Relaxed surfaces of FeCo2N3 (Imm2)

Miller indices refer to the conventional cell with roughly a = 8.9 Å, b = 3.0 Å, c = 4.2 Å. A slab's termination, or an adsorbate's site, needn't be the most stable one. Unless it was free, the lattice is the bulk crystal's, which may come from another functional.

A (100) slab (4 Co, 2 Fe and 6 N atoms, net moment 2.8 μB), relaxed in r2SCAN:
12
Lattice="2.9676 0 0 0 4.2881 0 0 0 21.6055" pbc="T T F"
N 1.484 3.277 7.08
Co 0 4.153 7.349
Fe 1.484 2.238 8.509
N 0 1.189 8.593
Co 0 4.224 9.996
N 1.484 3.143 10.058
N 0 0.999 11.547
Co 1.484 2.08 11.609
N 1.484 3.333 13.013
Fe 0 0.094 13.097
Co 1.484 2.009 14.257
N 0 1.133 14.526

A (100) slab with CO2H added as an adsorbate (1 C, 16 Co, 8 Fe, 1 H, 24 N and 2 O atoms, net moment 12.5 μB), relaxed in r2SCAN with the first 24 atoms held:
52
Lattice="5.9351 4.2881 0 -5.9351 4.2881 0 0 0 21.6055" pbc="T T F"
N -4.451 3.277 5.83
N -1.484 3.277 5.83
N 1.484 3.277 5.83
N 4.451 3.277 5.83
Co -2.968 4.153 6.099
Co 0 4.153 6.099
Co 2.968 4.153 6.099
Co 0 8.441 6.099
N 0 1.189 7.343
Fe -1.484 2.238 7.259
Fe 1.484 2.238 7.259
N -2.968 5.477 7.343
N 0 5.477 7.343
N 2.968 5.477 7.343
Fe -1.484 6.526 7.259
Fe 1.484 6.526 7.259
Co -2.968 4.224 8.746
Co 0 4.224 8.746
Co 2.968 4.224 8.746
Co 0 8.512 8.746
N -1.484 3.143 8.808
N 1.484 3.143 8.808
N -1.484 7.432 8.808
N 1.484 7.432 8.808
N -0.013 0.986 10.268
N -2.978 5.287 10.318
N 0.016 5.301 10.276
N 2.979 5.29 10.3
Co -1.473 2.093 10.376
Co 1.465 2.084 10.38
Co -1.493 6.368 10.373
Co 1.498 6.387 10.388
Fe -0.032 0.101 11.824
N -4.471 3.338 11.788
N -1.424 3.338 11.786
N 1.478 3.287 11.83
N 4.444 3.31 11.788
Fe 0.039 4.387 11.821
Fe 2.952 4.356 11.823
Fe -2.939 4.369 11.867
Co -1.568 2.034 13.044
Co 1.519 6.272 12.985
Co 1.502 1.973 13.133
Co -1.427 6.423 13.235
N 2.94 5.33 13.291
N -2.911 5.408 13.285
N 0.058 5.383 13.257
N -0.057 0.929 13.608
C 5.588 4.506 14.713
O -0.926 7.686 14.764
O 0.04 0.78 15.875
H -0.224 0.17 16.577

A (100) slab with CO2H added as an adsorbate (1 C, 16 Co, 8 Fe, 1 H, 24 N and 2 O atoms, net moment 13.4 μB), relaxed in r2SCAN with the first 24 atoms held:
52
Lattice="5.9351 4.2881 0 -5.9351 4.2881 0 0 0 21.6055" pbc="T T F"
N -4.451 3.277 5.83
N -1.484 3.277 5.83
N 1.484 3.277 5.83
N 4.451 3.277 5.83
Co -2.968 4.153 6.099
Co 0 4.153 6.099
Co 2.968 4.153 6.099
Co 0 8.441 6.099
N 0 1.189 7.343
Fe -1.484 2.238 7.259
Fe 1.484 2.238 7.259
N -2.968 5.477 7.343
N 0 5.477 7.343
N 2.968 5.477 7.343
Fe -1.484 6.526 7.259
Fe 1.484 6.526 7.259
Co -2.968 4.224 8.746
Co 0 4.224 8.746
Co 2.968 4.224 8.746
Co 0 8.512 8.746
N -1.484 3.143 8.808
N 1.484 3.143 8.808
N -1.484 7.432 8.808
N 1.484 7.432 8.808
N 0 1.028 10.247
N 0 5.314 10.249
N -2.952 5.292 10.307
N 2.952 5.292 10.307
Co -1.494 2.079 10.365
Co 1.494 2.079 10.365
Co -1.482 6.403 10.401
Co 1.482 6.403 10.401
Fe 0 0.097 11.755
N -4.474 3.337 11.817
N -1.46 3.312 11.777
N 1.46 3.312 11.777
N 4.474 3.337 11.817
Fe 0 4.367 11.778
Fe -2.949 4.369 11.857
Fe 2.949 4.369 11.857
Co -1.59 2.042 13.078
Co 1.59 2.042 13.078
Co -1.431 6.311 13.118
Co 1.431 6.311 13.118
N 0 5.255 13.25
N -2.897 5.367 13.312
N 2.897 5.367 13.312
N 0 0.987 13.473
C 0 0.215 14.571
O 0 7.537 14.588
O 0 0.878 15.745
H 0 0.204 16.438

A (100) slab (16 Co, 8 Fe and 24 N atoms, net moment 10.9 μB), relaxed in r2SCAN with the first 24 atoms held:
48
Lattice="5.9351 4.2881 0 -5.9351 4.2881 0 0 0 21.6055" pbc="T T F"
N -4.451 3.277 5.83
N -1.484 3.277 5.83
N 1.484 3.277 5.83
N 4.451 3.277 5.83
Co -2.968 4.153 6.099
Co 0 4.153 6.099
Co 2.968 4.153 6.099
Co 0 8.441 6.099
N 0 1.189 7.343
Fe -1.484 2.238 7.259
Fe 1.484 2.238 7.259
N -2.968 5.477 7.343
N 0 5.477 7.343
N 2.968 5.477 7.343
Fe -1.484 6.526 7.259
Fe 1.484 6.526 7.259
Co -2.968 4.224 8.746
Co 0 4.224 8.746
Co 2.968 4.224 8.746
Co 0 8.512 8.746
N -1.484 3.143 8.808
N 1.484 3.143 8.808
N -1.484 7.432 8.808
N 1.484 7.432 8.808
N -0.002 0.998 10.296
N -2.969 5.287 10.297
N -0.001 5.287 10.296
N 2.966 5.287 10.296
Co -1.485 2.078 10.358
Co 1.482 2.078 10.358
Co -1.485 6.367 10.358
Co 1.483 6.367 10.359
Fe -0.002 0.091 11.846
N -4.452 3.331 11.764
N -1.486 3.331 11.763
N 1.483 3.331 11.762
N 4.449 3.331 11.764
Fe -2.969 4.381 11.846
Fe -0.002 4.378 11.845
Fe 2.966 4.381 11.846
Co -1.485 2.006 13.006
Co 1.481 2.006 13.006
Co -1.484 6.294 13.006
Co 1.481 6.294 13.006
N -0.002 1.13 13.277
N -2.969 5.419 13.276
N -0.001 5.416 13.276
N 2.965 5.419 13.275

A (100) slab with CO2H added as an adsorbate (1 C, 16 Co, 8 Fe, 1 H, 24 N and 2 O atoms, net moment 11.7 μB), relaxed in r2SCAN with the first 24 atoms held:
52
Lattice="5.9351 4.2881 0 -5.9351 4.2881 0 0 0 21.6055" pbc="T T F"
N -4.451 3.277 5.83
N -1.484 3.277 5.83
N 1.484 3.277 5.83
N 4.451 3.277 5.83
Co -2.968 4.153 6.099
Co 0 4.153 6.099
Co 2.968 4.153 6.099
Co 0 8.441 6.099
N 0 1.189 7.343
Fe -1.484 2.238 7.259
Fe 1.484 2.238 7.259
N -2.968 5.477 7.343
N 0 5.477 7.343
N 2.968 5.477 7.343
Fe -1.484 6.526 7.259
Fe 1.484 6.526 7.259
Co -2.968 4.224 8.746
Co 0 4.224 8.746
Co 2.968 4.224 8.746
Co 0 8.512 8.746
N -1.484 3.143 8.808
N 1.484 3.143 8.808
N -1.484 7.432 8.808
N 1.484 7.432 8.808
N -0.008 1.01 10.28
N -2.968 5.3 10.276
N 0.007 5.298 10.28
N 2.967 5.295 10.279
Co -1.486 2.09 10.365
Co 1.478 2.086 10.372
Co -1.478 6.375 10.372
Co 1.485 6.378 10.364
Fe -0.034 0.108 11.827
N -4.496 3.333 11.764
N -1.44 3.333 11.764
N 1.509 3.31 11.812
N 4.426 3.31 11.813
Fe -2.968 4.335 11.796
Fe 0.034 4.395 11.826
Fe 2.968 4.382 11.812
Co -1.501 2 12.987
Co 1.501 6.289 12.986
N -0.027 1.132 13.248
Co 1.518 2.035 13.195
N -2.967 5.28 13.225
N 0.028 5.42 13.247
Co -1.517 6.324 13.197
N 2.968 5.396 13.256
O 1.834 2.975 14.88
O 4.099 2.974 14.884
C 2.966 3.21 15.376
H 2.965 3.686 16.367
